Relaxed crystal structures

NaTi4Te8 (R-3m), relaxed in r2SCAN+rVV10:
{"group": "R-3m", "cell": {"a": 7.642, "c": 22.758}, "sites": [["Na", "3a", 0, 0, 0], ["Ti", "3b", 0, 0, 0.5], ["Ti", "9d", 0.5, 0, 0.5], ["Te", "6c", 0, 0, 0.2412], ["Te", "18h", 0.1646, 0.8354, 0.574]]}

TiTe4 (P4/mcc), relaxed in r2SCAN+rVV10:
{"group": "P4/mcc", "cell": {"a": 6.469, "c": 6.994}, "sites": [["Ti", "2a", 0, 0, 0.25], ["Te", "8m", 0.1408, 0.3251, 0]]}

RbTi3Te5 (P6/mmm), relaxed in r2SCAN+rVV10:
{"group": "P6/mmm", "cell": {"a": 6.06, "c": 8.226}, "sites": [["Rb", "1a", 0, 0, 0], ["Ti", "3g", 0.5, 0, 0.5], ["Te", "1b", 0, 0, 0.5], ["Te", "4h", "1/3", "2/3", 0.2426]]}

CsCu2Ti2Te8 (Cm), relaxed in r2SCAN+rVV10:
{"group": "Cm", "cell": {"a": 19.751, "b": 3.92, "c": 13.163, "beta": 128.65}, "sites": [["Cs", "2a", 0, 0, 0], ["Cu", "2a", 0.2262, 0, 0.6795], ["Cu", "2a", 0.7493, 0, 0.5618], ["Ti", "2a", 0.2895, 0, 0.4251], ["Ti", "2a", 0.6862, 0, 0.8093], ["Te", "2a", 0.0653, 0, 0.766], ["Te", "2a", 0.303, 0, 0.2219], ["Te", "2a", 0.3099, 0, 0.9277], ["Te", "2a", 0.3592, 0, 0.6752], ["Te", "2a", 0.6155, 0, 0.5592], ["Te", "2a", 0.6656, 0, 0.3147], ["Te", "2a", 0.6802, 0, 0.0213], ["Te", "2a", 0.9111, 0, 0.4704]]}

TlAgTiTe3 (P21/m), relaxed in r2SCAN+rVV10:
{"group": "P2_1/m", "cell": {"a": 8.477, "b": 4.037, "c": 10.408, "beta": 109.75}, "sites": [["Tl", "2e", 0.241, 0.25, 0.2165], ["Ag", "2e", 0.4322, 0.25, 0.8975], ["Ti", "2e", 0.7982, 0.25, 0.33], ["Te", "2e", 0.4108, 0.25, 0.6296], ["Te", "2e", 0.7831, 0.25, 0.0652], ["Te", "2e", 0.9523, 0.25, 0.621]]}

AlTi4Te8 (F-43m), relaxed in r2SCAN+rVV10:
{"group": "F-43m", "cell": {"a": 11.261}, "sites": [["Al", "4a", 0, 0, 0], ["Ti", "16e", 0.3917, 0.3917, 0.3917], ["Te", "16e", 0.1346, 0.1346, 0.1346], ["Te", "16e", 0.6304, 0.6304, 0.6304]]}

LiTi5Te10 (P-1), relaxed in r2SCAN+rVV10:
{"group": "P-1", "cell": {"a": 6.594, "b": 7.808, "c": 9.477, "alpha": 109.51, "beta": 110.27, "gamma": 90.11}, "sites": [["Li", "1a", 0, 0, 0], ["Ti", "1e", 0.5, 0.5, 0], ["Ti", "2i", 0.0966, 0.7028, 0.2029], ["Ti", "2i", 0.306, 0.1016, 0.5999], ["Te", "2i", 0.0179, 0.9472, 0.6944], ["Te", "2i", 0.1851, 0.4492, 0.7003], ["Te", "2i", 0.2186, 0.3566, 0.1029], ["Te", "2i", 0.3875, 0.8482, 0.1006], ["Te", "2i", 0.4145, 0.7499, 0.5001]]}
